Relaxed structures: InAs0.875P0.125/InAs0.5625P0.4375 on InAs(001)

Each layer is strained to the substrate's lattice, and an alloy is one quasirandom cell.

A superlattice of the two layers (As36In48P12), relaxed in r2SCAN:
96
Lattice="8.6069 0 0 0 8.6069 0 0 0 35.7726" pbc="T T T"
In 4.306 8.568 0.739
In 4.356 4.341 0.761
In 8.553 4.306 0.789
In 8.605 8.604 0.767
As 2.157 4.308 2.236
P 6.448 4.309 2.26
As 2.159 8.602 2.261
As 6.449 8.603 2.267
In 6.451 2.196 3.728
In 6.456 6.412 3.735
In 2.156 2.159 3.76
In 2.151 6.448 3.767
As 4.311 2.159 5.264
As 8.599 2.159 5.268
As 4.311 6.447 5.263
As 8.599 6.447 5.265
In 4.309 0 6.771
In 0.001 4.31 6.794
In 4.303 4.303 6.783
In 8.602 8.6 6.782
As 2.159 4.313 8.301
As 6.449 4.313 8.3
As 2.159 8.597 8.3
As 6.448 8.597 8.299
In 2.155 2.157 9.803
In 6.452 2.152 9.794
In 2.197 6.449 9.84
In 6.411 6.454 9.831
As 4.309 2.161 11.313
As 8.602 2.163 11.308
P 4.31 6.444 11.31
As 8.602 6.445 11.302
In 4.342 4.345 12.802
In 8.567 4.307 12.837
In 4.308 8.564 12.76
In 8.604 8.604 12.795
As 2.159 4.308 14.3
P 6.446 4.31 14.285
As 2.161 8.602 14.285
As 6.447 8.603 14.29
In 2.153 2.145 15.804
In 6.454 2.197 15.753
In 6.454 6.412 15.758
In 2.153 6.462 15.808
As 4.319 2.149 17.293
As 8.591 2.15 17.302
As 4.319 6.458 17.297
As 8.591 6.458 17.294
In 4.353 0.001 18.818
In 0.002 4.313 18.808
In 4.303 4.301 18.796
In 8.557 8.598 18.83
As 2.159 4.311 20.32
As 6.45 4.31 20.305
As 2.157 8.6 20.295
P 6.449 8.599 20.298
In 6.453 2.106 21.749
In 2.153 2.145 21.811
In 2.195 6.463 21.84
In 6.418 6.498 21.778
As 4.326 2.145 23.292
As 8.583 2.144 23.291
P 4.329 6.464 23.27
As 8.586 6.463 23.281
In 4.356 4.357 24.741
In 8.552 4.308 24.792
In 4.35 8.556 24.754
In 8.557 8.603 24.805
As 2.166 4.32 26.229
P 6.437 4.319 26.241
As 2.167 8.591 26.23
P 6.438 8.592 26.243
In 6.408 2.151 27.637
In 2.202 2.146 27.715
In 6.451 6.456 27.683
In 2.154 6.462 27.761
P 4.329 2.142 29.141
As 8.585 2.143 29.139
P 4.326 6.464 29.137
P 8.583 6.466 29.134
In 4.318 4.306 30.532
In 8.594 4.355 30.581
In 4.349 8.603 30.573
In 8.558 8.557 30.621
As 2.169 4.321 32.052
As 6.439 4.319 32.076
As 2.166 8.589 32.067
P 6.437 8.588 32.069
In 6.451 2.105 33.506
In 2.154 2.159 33.55
In 2.208 6.448 33.603
In 6.402 6.498 33.56
As 4.319 2.153 35.046
As 8.591 2.154 35.038
As 8.593 6.452 35.035
P 4.32 6.453 35.063
